Relaxed structures from a DFT study of Ga on Ge's site at the 30° Shockley partial in Ge (Fd-3m)

They can include metastable forms and reference structures, such as a clean host or a free molecule. Learned potentials proposed many of the starting structures, and made any amorphous part.

The defect in the dipole's cell (GaGe575), relaxed in r2SCAN:
576
Lattice="21.4749 -19.7064 0.976 20.3655 19.7064 -0.8394 0 0 16.0607" pbc="T T T"
Ge 12.513 9.418 -0.338
Ge 28.771 10.253 -0.283
Ge 17.222 6.145 -0.165
Ge 26.494 6.962 -0.193
Ge 19.522 9.418 -0.153
Ge 26.471 9.412 -0.202
Ge 14.851 10.236 -0.217
Ge 14.873 12.708 -0.197
Ge 21.943 2.86 -0.056
Ge 17.278 3.685 -0.096
Ge 24.246 3.684 -0.084
Ge 24.188 6.139 -0.14
Ge 19.544 6.958 -0.137
Ge 21.843 10.233 -0.15
Ge 21.85 12.693 -0.118
Ge 17.215 13.515 -0.127
Ge 24.165 13.514 -0.147
Ge 24.204 15.972 -0.078
Ge 17.286 15.977 -0.043
Ge 19.622 16.807 -0.022
Ge 19.747 -0.417 0.086
Ge 15.199 0.404 0.072
Ge 22.047 0.403 0.062
Ge 12.933 -0.429 0.152
Ge 12.969 -2.901 0.285
Ge 26.885 -2.866 0.267
Ge 29.335 -6.941 0.419
Ge 10.747 -6.302 0.458
Ge 31.671 -6.082 0.516
Ge 10.74 -3.895 0.456
Ge 31.653 -3.58 0.452
Ge 8.409 -7.022 0.581
Ge 6.14 -2.894 0.698
Ge 34.035 -2.84 0.87
Ge 6.203 -0.409 0.875
Ge 3.946 0.43 0.975
Ge 41.294 -0.426 1.112
Ge 39.009 0.416 1.175
Ge 4.233 2.888 1.204
Ge 34.264 -0.392 1.347
Ge 6.601 3.69 1.28
Ge 6.649 6.158 1.369
Ge 34.563 3.767 1.499
Ge 34.585 6.206 1.543
Ge 8.998 6.944 1.579
Ge 11.348 10.272 1.639
Ge 32.258 2.996 1.718
Ge 13.711 6.134 1.747
Ge 29.958 7.01 1.671
Ge 29.943 9.449 1.693
Ge 9.599 -0.653 1.791
Ge 11.434 2.81 1.752
Ge 13.755 3.669 1.832
Ge 27.665 6.158 1.804
Ge 16.039 6.958 1.826
Ge 16.026 9.424 1.805
Ge 25.312 10.228 1.814
Ge 25.312 12.678 1.84
Ge 18.458 2.862 1.936
Ge 25.418 2.866 1.925
Ge 20.771 3.679 1.94
Ge 27.711 3.704 1.86
Ge 20.711 6.137 1.88
Ge 23.025 6.954 1.868
Ge 23 9.41 1.854
Ge 18.355 10.236 1.852
Ge 18.371 12.699 1.884
Ge 20.698 13.517 1.899
Ge 30.091 -0.396 2.014
Ge 25.555 0.409 2.017
Ge 20.755 15.977 1.979
Ge 23.076 16.807 1.955
Ge 16.287 -0.421 2.133
Ge 23.254 -0.416 2.06
Ge 11.748 0.384 2.133
Ge 18.587 0.407 2.091
Ge 18.765 -16.817 2.198
Ge 21.087 -15.986 2.174
Ge 21.068 -3.689 2.211
Ge 16.422 -2.878 2.225
Ge 23.379 -2.872 2.216
Ge 21.141 -13.526 2.252
Ge 16.527 -12.688 2.309
Ge 23.467 -12.707 2.266
Ge 16.527 -10.237 2.335
Ge 23.485 -10.244 2.298
Ge 18.839 -9.42 2.295
Ge 25.814 -9.429 2.344
Ge 18.816 -6.964 2.281
Ge 25.804 -6.964 2.323
Ge 14.174 -6.166 2.347
Ge 21.13 -6.146 2.27
Ge 14.128 -3.711 2.291
Ge 28.088 -3.677 2.318
Ge 28.134 -6.144 2.401
Ge 9.582 -3.009 2.43
Ge 30.412 -2.824 2.399
Ge 32.242 0.639 2.357
Ge 30.494 -10.275 2.509
Ge 11.897 -9.461 2.457
Ge 11.882 -7.022 2.479
Ge 32.839 -6.946 2.564
Ge 7.254 -6.217 2.608
Ge 7.277 -3.778 2.651
Ge 35.189 -6.164 2.779
Ge 7.578 0.377 2.799
Ge 35.233 -3.695 2.865
Ge 37.604 -2.899 2.945
Ge 2.831 -0.426 2.976
Ge 0.546 0.416 3.04
Ge 37.892 -0.44 3.175
Ge 35.633 0.395 3.276
Ge 7.801 2.825 3.27
Ge 35.698 2.881 3.453
Ge 10.175 6.083 3.623
Ge 33.43 7.01 3.57
Ge 10.172 3.586 3.685
Ge 31.1 3.882 3.693
Ge 31.092 6.29 3.692
Ge 12.511 6.94 3.725
Ge 12.512 9.426 3.678
Ge 28.788 10.236 3.732
Ge 26.504 6.971 3.82
Ge 26.476 9.421 3.812
Ge 14.849 10.242 3.8
Ge 14.868 12.715 3.829
Ge 14.95 2.851 3.882
Ge 28.869 2.889 3.864
Ge 17.271 3.678 3.922
Ge 24.253 3.683 3.93
Ge 17.216 6.139 3.851
Ge 24.198 6.14 3.874
Ge 19.539 6.954 3.878
Ge 19.522 9.415 3.861
Ge 21.843 10.234 3.865
Ge 21.858 12.694 3.894
Ge 17.209 13.517 3.896
Ge 24.176 13.514 3.865
Ge 24.228 15.974 3.931
Ge 28.909 0.417 3.997
Ge 21.95 2.862 3.958
Ge 17.263 15.98 3.983
Ge 19.602 16.806 3.999
Ge 19.795 -0.414 4.088
Ge 26.643 -0.415 4.078
Ge 15.075 0.399 4.121
Ge 22.094 0.407 4.064
Ge 22.22 -16.817 4.175
Ge 17.634 -15.982 4.229
Ge 24.559 -15.986 4.196
Ge 17.593 -3.695 4.233
Ge 24.563 -3.693 4.246
Ge 19.895 -2.871 4.206
Ge 12.766 -0.456 4.231
Ge 17.673 -13.524 4.298
Ge 24.622 -13.524 4.277
Ge 19.988 -12.702 4.268
Ge 26.961 -12.712 4.342
Ge 19.997 -10.242 4.3
Ge 22.317 -9.425 4.303
Ge 15.347 -6.972 4.343
Ge 22.297 -6.966 4.287
Ge 17.653 -6.151 4.29
Ge 24.62 -6.153 4.315
Ge 12.971 -2.904 4.308
Ge 26.88 -2.865 4.287
Ge 13.069 -10.265 4.433
Ge 26.989 -10.241 4.367
Ge 15.368 -9.423 4.352
Ge 29.337 -6.943 4.439
Ge 29.329 -9.428 4.489
Ge 10.7 -6.173 4.483
Ge 31.677 -6.093 4.538
Ge 10.682 -3.71 4.489
Ge 31.683 -3.599 4.473
Ge 8.406 -7.022 4.598
Ge 6.186 -2.925 4.704
Ge 6.401 -0.458 4.82
Ge 34.075 -2.861 4.879
Ge 4.099 0.409 4.939
Ge 32.309 0.633 4.926
Ge 41.226 -0.427 5.172
Ge 38.937 0.412 5.249
Ge 4.256 2.879 5.208
Ge 34.447 -0.427 5.259
Ge 6.616 3.682 5.276
Ge 6.658 6.152 5.373
Ge 34.586 3.773 5.481
Ge 32.29 2.985 5.601
Ge 34.593 6.21 5.552
Ge 9.003 6.942 5.59
Ge 29.954 7.015 5.739
Ge 29.943 9.453 5.736
Ge 11.346 10.274 5.658
Ge 11.402 2.793 5.782
Ge 13.737 3.649 5.849
Ge 13.7 6.12 5.763
Ge 27.659 6.16 5.824
Ge 16.031 6.95 5.842
Ge 16.024 9.417 5.819
Ge 25.31 10.225 5.831
Ge 30.263 -0.371 5.927
Ge 18.462 2.863 5.949
Ge 25.413 2.867 5.948
Ge 27.705 3.707 5.866
Ge 20.713 6.138 5.892
Ge 23.027 6.954 5.879
Ge 22.999 9.409 5.868
Ge 18.355 10.23 5.865
Ge 18.376 12.693 5.896
Ge 25.306 12.675 5.862
Ge 20.703 13.515 5.909
Ge 20.773 3.681 5.953
Ge 20.764 15.975 5.982
Ge 23.088 16.808 5.957
Ge 16.325 -0.422 6.099
Ge 23.226 -0.418 6.107
Ge 18.615 0.408 6.073
Ge 25.518 0.41 6.083
Ge 18.753 -16.819 6.222
Ge 21.077 -15.985 6.197
Ge 21.065 -3.69 6.226
Ge 16.426 -2.878 6.232
Ge 23.375 -2.873 6.231
Ge 21.136 -13.524 6.271
Ge 16.532 -12.685 6.319
Ge 23.462 -12.701 6.285
Ge 16.529 -10.234 6.35
Ge 23.486 -10.238 6.315
Ge 18.84 -9.419 6.313
Ge 18.815 -6.964 6.301
Ge 25.812 -6.955 6.339
Ge 21.128 -6.147 6.289
Ge 14.134 -3.714 6.312
Ge 28.107 -3.657 6.333
Ge 11.574 0.357 6.255
Ge 11.897 -9.464 6.444
Ge 25.817 -9.423 6.363
Ge 11.886 -7.027 6.442
Ge 14.179 -6.169 6.355
Ge 28.145 -6.131 6.419
Ge 30.446 -2.807 6.402
Ge 30.495 -10.277 6.526
Ge 32.832 -6.944 6.598
Ge 7.246 -6.223 6.629
Ge 9.549 -2.999 6.58
Ge 7.254 -3.786 6.701
Ge 35.18 -6.159 6.81
Ge 35.216 -3.688 6.915
Ge 2.9 -0.424 6.932
Ge 7.391 0.415 6.923
Ge 37.58 -2.89 6.975
Ge 0.613 0.417 7.009
Ge 37.739 -0.419 7.243
Ge 9.528 -0.646 7.254
Ge 7.764 2.847 7.304
Ge 35.434 0.443 7.366
Ge 35.653 2.911 7.479
Ge 10.166 6.086 7.643
Ge 33.433 7.011 7.583
Ge 10.153 3.592 7.706
Ge 31.158 3.696 7.694
Ge 31.14 6.16 7.698
Ge 12.506 6.934 7.738
Ge 12.514 9.415 7.689
Ge 28.771 10.253 7.748
Ge 26.494 6.962 7.838
Ge 26.471 9.413 7.828
Ge 14.851 10.237 7.813
Ge 14.874 12.708 7.845
Ge 14.963 2.853 7.894
Ge 28.866 2.895 7.868
Ge 17.278 3.685 7.935
Ge 24.246 3.684 7.948
Ge 17.222 6.145 7.866
Ge 24.187 6.14 7.891
Ge 19.544 6.958 7.893
Ge 19.522 9.418 7.879
Ge 21.843 10.233 7.881
Ge 21.85 12.693 7.912
Ge 17.216 13.516 7.903
Ge 24.165 13.514 7.883
Ge 29.075 0.452 7.952
Ge 21.943 2.86 7.975
Ge 17.286 15.978 7.984
Ge 24.205 15.972 7.952
Ge 19.623 16.807 8.003
Ge 19.747 -0.416 8.116
Ge 26.769 -0.412 8.059
Ge 15.199 0.404 8.102
Ge 22.047 0.403 8.093
Ge 22.236 -16.817 8.182
Ge 17.612 -15.986 8.25
Ge 24.573 -15.988 8.199
Ge 19.891 -2.872 8.223
Ge 12.933 -0.429 8.183
Ge 17.662 -13.525 8.316
Ge 24.629 -13.526 8.285
Ge 19.981 -12.705 8.286
Ge 19.998 -10.244 8.316
Ge 22.318 -9.424 8.319
Ge 22.305 -6.963 8.302
Ge 17.642 -6.15 8.307
Ge 24.628 -6.147 8.331
Ge 17.587 -3.693 8.25
Ge 24.568 -3.685 8.254
Ge 12.969 -2.901 8.316
Ge 26.889 -2.867 8.301
Ge 26.968 -12.719 8.352
Ge 13.052 -10.248 8.449
Ge 26.992 -10.247 8.381
Ge 15.363 -9.429 8.369
Ge 15.336 -6.977 8.361
Ge 29.328 -9.428 8.505
Ge 29.334 -6.942 8.461
Ge 10.747 -6.302 8.489
Ge 10.74 -3.895 8.488
Ge 31.647 -3.582 8.511
Ge 8.409 -7.022 8.611
Ge 31.668 -6.083 8.569
Ge 6.141 -2.894 8.728
Ge 34.032 -2.845 8.927
Ge 6.203 -0.409 8.905
Ge 3.946 0.429 9.005
Ge 41.293 -0.427 9.14
Ge 39.007 0.415 9.207
Ge 4.233 2.887 9.235
Ge 6.601 3.689 9.311
Ge 34.259 -0.394 9.388
Ge 6.649 6.156 9.399
Ge 34.561 3.766 9.529
Ge 34.584 6.205 9.572
Ge 8.997 6.943 9.61
Ge 29.959 7.009 9.703
Ge 29.943 9.448 9.724
Ge 11.351 10.264 9.664
Ge 9.598 -0.653 9.822
Ge 11.433 2.811 9.782
Ge 32.258 2.988 9.752
Ge 13.71 6.136 9.776
Ge 27.666 6.154 9.833
Ge 16.025 9.424 9.836
Ge 25.312 10.227 9.846
Ge 13.754 3.67 9.861
Ge 27.714 3.699 9.89
Ge 20.711 6.137 9.911
Ge 16.038 6.959 9.856
Ge 23.025 6.954 9.899
Ge 23 9.41 9.885
Ge 18.354 10.237 9.882
Ge 18.37 12.701 9.916
Ge 25.311 12.678 9.871
Ge 20.697 13.517 9.929
Ge 30.085 -0.407 10.035
Ge 25.559 0.408 10.049
Ge 18.458 2.862 9.967
Ge 25.42 2.864 9.955
Ge 20.771 3.679 9.971
Ge 20.752 15.977 10.007
Ge 23.074 16.807 9.983
Ge 23.257 -0.417 10.09
Ge 18.587 0.407 10.121
Ge 18.765 -16.818 10.228
Ge 21.086 -15.986 10.204
Ge 21.072 -3.688 10.24
Ge 23.386 -2.873 10.244
Ge 16.287 -0.42 10.164
Ge 11.748 0.384 10.163
Ge 21.141 -13.526 10.282
Ge 16.526 -12.689 10.34
Ge 23.466 -12.707 10.296
Ge 23.486 -10.243 10.329
Ge 18.839 -9.42 10.326
Ge 18.817 -6.964 10.312
Ge 21.131 -6.146 10.301
Ge 14.129 -3.711 10.322
Ge 28.104 -3.666 10.339
Ge 16.422 -2.877 10.256
Ge 16.528 -10.238 10.365
Ge 25.814 -9.428 10.377
Ge 25.811 -6.962 10.356
Ge 14.174 -6.166 10.378
Ge 28.138 -6.136 10.444
Ge 32.233 0.632 10.396
Ge 30.494 -10.278 10.543
Ge 11.897 -9.461 10.487
Ge 11.882 -7.022 10.509
Ge 9.581 -3.009 10.461
Ge 30.417 -2.814 10.464
Ge 32.834 -6.963 10.617
Ge 7.254 -6.217 10.639
Ge 7.276 -3.778 10.682
Ge 35.181 -6.159 10.814
Ge 7.577 0.377 10.83
Ge 35.24 -3.688 10.928
Ge 37.608 -2.901 10.97
Ge 2.83 -0.426 11.006
Ge 0.544 0.415 11.07
Ge 37.891 -0.442 11.205
Ge 35.634 0.401 11.311
Ge 7.8 2.825 11.3
Ge 35.699 2.885 11.482
Ge 33.43 7.01 11.6
Ge 10.171 3.586 11.715
Ge 31.101 3.88 11.725
Ge 10.175 6.083 11.654
Ge 31.093 6.287 11.722
Ge 12.511 9.423 11.709
Ge 12.511 6.939 11.755
Ge 26.505 6.967 11.85
Ge 26.477 9.419 11.842
Ge 14.848 10.243 11.831
Ge 28.788 10.236 11.762
Ge 14.948 2.853 11.913
Ge 28.871 2.885 11.894
Ge 17.215 6.14 11.882
Ge 24.199 6.139 11.904
Ge 19.538 6.955 11.909
Ge 19.521 9.416 11.892
Ge 21.842 10.234 11.895
Ge 14.865 12.716 11.86
Ge 21.857 12.695 11.925
Ge 17.206 13.519 11.926
Ge 24.175 13.514 11.896
Ge 28.917 0.414 12.026
Ge 21.951 2.861 11.988
Ge 17.271 3.678 11.953
Ge 24.255 3.682 11.961
Ge 17.265 15.983 12.012
Ge 24.225 15.975 11.962
Ge 19.602 16.806 12.029
Ge 19.797 -0.414 12.118
Ge 26.649 -0.418 12.108
Ge 22.096 0.405 12.095
Ge 22.219 -16.819 12.205
Ge 24.557 -15.988 12.226
Ge 19.899 -2.871 12.236
Ge 15.074 0.4 12.151
Ge 17.634 -15.98 12.259
Ge 17.674 -13.523 12.328
Ge 24.62 -13.527 12.308
Ge 19.988 -12.702 12.299
Ge 19.998 -10.242 12.33
Ge 22.317 -9.425 12.333
Ge 22.3 -6.965 12.318
Ge 17.654 -6.15 12.32
Ge 24.622 -6.152 12.346
Ge 17.596 -3.695 12.263
Ge 24.571 -3.692 12.275
Ge 12.971 -2.903 12.338
Ge 26.889 -2.868 12.314
Ge 12.766 -0.455 12.261
Ge 26.958 -12.716 12.372
Ge 26.988 -10.247 12.397
Ge 15.369 -9.423 12.383
Ge 15.347 -6.972 12.373
Ge 13.069 -10.265 12.463
Ge 29.321 -9.43 12.519
Ge 29.359 -6.952 12.47
Ge 10.7 -6.173 12.513
Ge 10.682 -3.71 12.519
Ga 31.695 -3.598 12.496
Ge 8.406 -7.022 12.628
Ge 31.679 -6.067 12.566
Ge 6.184 -2.924 12.734
Ge 34.048 -2.859 12.921
Ge 6.4 -0.458 12.851
Ge 4.098 0.408 12.97
Ge 32.313 0.619 12.969
Ge 41.225 -0.428 13.202
Ge 4.255 2.878 13.238
Ge 34.461 -0.436 13.291
Ge 38.938 0.412 13.279
Ge 6.615 3.681 13.306
Ge 6.658 6.151 13.403
Ge 34.585 3.772 13.511
Ge 32.291 2.976 13.631
Ge 34.593 6.209 13.582
Ge 9.002 6.942 13.62
Ge 11.349 10.271 13.692
Ge 11.402 2.794 13.812
Ge 13.699 6.123 13.796
Ge 29.954 7.015 13.769
Ge 16.023 9.417 13.848
Ge 29.943 9.452 13.766
Ge 13.736 3.652 13.881
Ge 27.708 3.703 13.898
Ge 20.714 6.138 13.922
Ge 27.661 6.157 13.855
Ge 16.031 6.95 13.873
Ge 23.027 6.954 13.909
Ge 22.999 9.409 13.898
Ge 18.354 10.231 13.896
Ge 25.31 10.224 13.861
Ge 18.375 12.694 13.926
Ge 25.306 12.674 13.892
Ge 20.702 13.515 13.94
Ge 30.259 -0.385 13.964
Ge 18.463 2.863 13.979
Ge 25.415 2.865 13.979
Ge 20.774 3.68 13.983
Ge 20.761 15.976 14.014
Ge 23.085 16.808 13.989
Ge 16.325 -0.421 14.129
Ge 23.229 -0.418 14.138
Ge 18.616 0.408 14.103
Ge 25.521 0.409 14.111
Ge 21.077 -15.985 14.227
Ge 18.753 -16.82 14.252
Ge 21.136 -13.525 14.301
Ge 16.532 -12.685 14.349
Ge 23.461 -12.701 14.315
Ge 23.486 -10.238 14.345
Ge 18.841 -9.419 14.343
Ge 18.815 -6.963 14.332
Ge 21.128 -6.147 14.318
Ge 14.135 -3.714 14.342
Ge 21.07 -3.689 14.257
Ge 16.427 -2.878 14.262
Ge 23.381 -2.874 14.261
Ge 11.574 0.358 14.286
Ge 16.529 -10.234 14.38
Ge 25.816 -9.423 14.391
Ge 25.817 -6.955 14.368
Ge 14.179 -6.169 14.385
Ge 28.148 -6.126 14.436
Ge 28.114 -3.649 14.369
Ge 30.447 -2.82 14.405
Ge 11.897 -9.465 14.475
Ge 11.886 -7.027 14.472
Ge 30.496 -10.279 14.553
Ge 32.828 -6.954 14.602
Ge 9.548 -2.999 14.61
Ge 7.246 -6.223 14.66
Ge 7.253 -3.786 14.731
Ge 35.172 -6.153 14.836
Ge 35.231 -3.678 14.92
Ge 37.587 -2.891 15.012
Ge 2.899 -0.424 14.963
Ge 0.612 0.417 15.039
Ge 7.391 0.415 14.954
Ge 9.528 -0.646 15.284
Ge 37.74 -0.419 15.274
Ge 7.764 2.848 15.334
Ge 35.439 0.452 15.387
Ge 35.657 2.915 15.509
Ge 33.434 7.01 15.613
Ge 10.153 3.592 15.737
Ge 31.158 3.697 15.719
Ge 10.166 6.086 15.673
Ge 31.14 6.16 15.728
Ge 12.506 6.936 15.774
Ge 14.963 2.853 15.925
Ge 28.866 2.895 15.906
Ge 29.076 0.45 15.977
Ge 26.769 -0.412 16.092
Ge 22.235 -16.817 16.213
Ge 24.572 -15.988 16.23
Ge 17.615 -15.983 16.28
Ge 17.664 -13.524 16.346
Ge 24.629 -13.526 16.315
Ge 19.982 -12.703 16.317
Ge 19.998 -10.243 16.346
Ge 22.318 -9.424 16.349
Ge 22.304 -6.963 16.332
Ge 17.642 -6.15 16.337
Ge 17.588 -3.693 16.28
Ge 24.566 -3.686 16.292
Ge 19.891 -2.873 16.252
Ge 26.968 -12.719 16.381
Ge 26.992 -10.246 16.409
Ge 15.363 -9.429 16.399
Ge 15.336 -6.978 16.391
Ge 24.627 -6.148 16.358
Ge 13.052 -10.248 16.479
Ge 29.329 -9.427 16.531
